Relaxed structures: In0.375Al0.4375Ga0.1875Sb/AlSb on In0.375Al0.4375Ga0.1875Sb(001)

Each layer is strained to the substrate's lattice, and an alloy is one quasirandom cell.

Bulk In0.375Al0.4375Ga0.1875Sb, strained in its (001) plane (7 Al, 3 Ga, 6 In and 16 Sb atoms), relaxed in r2SCAN+rVV10:
32
Lattice="8.8954 0 0 0 8.8954 0 0 0 12.5703" pbc="T T T"
In 0.023 0.008 0.839
Al 4.414 0.011 0.832
In 0.03 4.438 0.828
In 4.421 4.44 0.824
Sb 6.576 0.01 2.415
Sb 2.314 0.007 2.46
Sb 6.671 4.437 2.504
Sb 2.226 4.437 2.551
Ga 2.25 2.196 3.975
Ga 6.642 2.198 3.966
Al 2.249 6.695 3.976
Al 6.64 6.696 3.969
Sb 0.008 2.136 5.418
Sb 0.008 6.765 5.428
Sb 4.435 2.223 5.51
Sb 4.433 6.67 5.524
Al 0.034 0.005 7.021
Al 4.419 0.003 7.025
In 0.041 4.444 7.028
Al 4.415 4.442 7.031
Sb 6.675 0.002 8.444
Sb 6.582 4.447 8.545
Sb 2.228 0.008 8.599
Sb 2.321 4.44 8.699
Ga 2.254 2.195 10.163
In 6.645 2.19 10.175
Al 2.253 6.702 10.174
In 6.642 6.706 10.178
Sb 0.094 2.219 11.7
Sb 0.084 6.674 11.717
Sb 4.355 2.132 11.793
Sb 4.361 6.769 11.814

Bulk AlSb, strained in its (001) plane (AlSb), relaxed in r2SCAN+rVV10:
{"group": "I-4m2", "cell": {"a": 4.448, "c": 6.039}, "sites": [["Al", "2a", 0, 0, 0], ["Sb", "2d", 0, 0.5, 0.75]]}

A superlattice of the two layers (34 Al, 5 Ga, 9 In and 48 Sb atoms), relaxed in r2SCAN:
96
Lattice="8.8954 0 0 0 8.8954 0 0 0 36.9728" pbc="T T T"
Al 4.453 0.009 0.831
In 8.89 0.005 0.871
In 4.452 4.443 0.86
In 8.891 4.441 0.867
Sb 2.326 0.007 2.44
Sb 6.57 0.005 2.468
Sb 2.226 4.437 2.549
Sb 6.668 4.44 2.573
Ga 2.253 2.192 3.979
Ga 6.639 2.194 4.011
Al 2.252 6.7 3.976
Al 6.638 6.699 4.018
Sb 0.019 2.133 5.44
Sb 0.02 6.769 5.448
Sb 4.425 2.22 5.537
Sb 4.421 6.672 5.549
Al 0.042 0.005 7.044
Al 4.413 0.003 7.049
In 0.047 4.446 7.049
Al 4.408 4.443 7.053
Sb 6.675 0.003 8.46
Sb 2.23 0.006 8.626
Sb 6.58 4.448 8.563
Sb 2.323 4.441 8.726
Ga 2.256 2.193 10.187
In 6.641 2.19 10.197
Al 2.256 6.703 10.199
In 6.639 6.709 10.2
Sb 0.096 2.22 11.72
Sb 0.087 6.674 11.736
Sb 4.352 2.125 11.826
Sb 4.358 6.776 11.845
In 0.031 0.007 13.429
In 0.037 4.439 13.419
In 4.414 4.441 13.417
Al 4.409 0.011 13.451
Sb 6.592 0.01 15.011
Sb 2.3 0.006 15.087
Sb 6.671 4.436 15.078
Sb 2.227 4.438 15.155
Al 6.657 6.686 16.546
Ga 2.237 2.205 16.6
Ga 6.657 2.206 16.55
Al 2.235 6.685 16.601
Sb 4.46 2.22 18.091
Sb 8.883 2.209 18.06
Sb 4.461 6.674 18.097
Sb 8.881 6.686 18.067
Al 4.455 0.001 19.6
Al 8.887 0.001 19.589
Al 4.455 4.446 19.592
Al 8.887 4.446 19.559
Sb 2.22 0.003 21.094
Sb 6.674 0.003 21.11
Sb 2.215 4.445 21.081
Sb 6.68 4.445 21.096
Al 2.22 2.226 22.603
Al 6.674 2.226 22.613
Al 2.22 6.669 22.599
Al 6.674 6.669 22.609
Sb 0.002 2.225 24.12
Sb 4.445 2.226 24.114
Sb 0.002 6.671 24.117
Sb 4.445 6.67 24.112
Al 0.001 0 25.626
Al 4.446 0 25.624
Al 0.001 4.448 25.627
Al 4.446 4.448 25.625
Sb 2.222 0 27.137
Sb 6.672 0 27.135
Sb 2.223 4.448 27.135
Sb 6.671 4.448 27.133
Al 2.221 2.226 28.645
Al 6.673 2.226 28.644
Al 2.221 6.669 28.645
Al 6.673 6.669 28.644
Sb 4.447 2.226 30.148
Sb 4.447 6.67 30.147
Sb -0.001 2.231 30.159
Sb -0.001 6.665 30.157
Al 4.446 -0.001 31.65
Al 0 -0.001 31.655
Al 0 4.449 31.685
Al 4.446 4.449 31.658
Sb 2.239 4.449 33.187
Sb 6.655 4.449 33.183
Sb 2.225 8.894 33.158
Sb 6.669 8.894 33.155
Al 2.238 2.212 34.681
Al 6.655 2.212 34.674
Al 2.239 6.684 34.688
Al 6.655 6.684 34.681
Sb 8.891 2.222 36.135
Sb 8.891 6.672 36.145
Sb 4.451 2.147 36.202
Sb 4.451 6.751 36.213
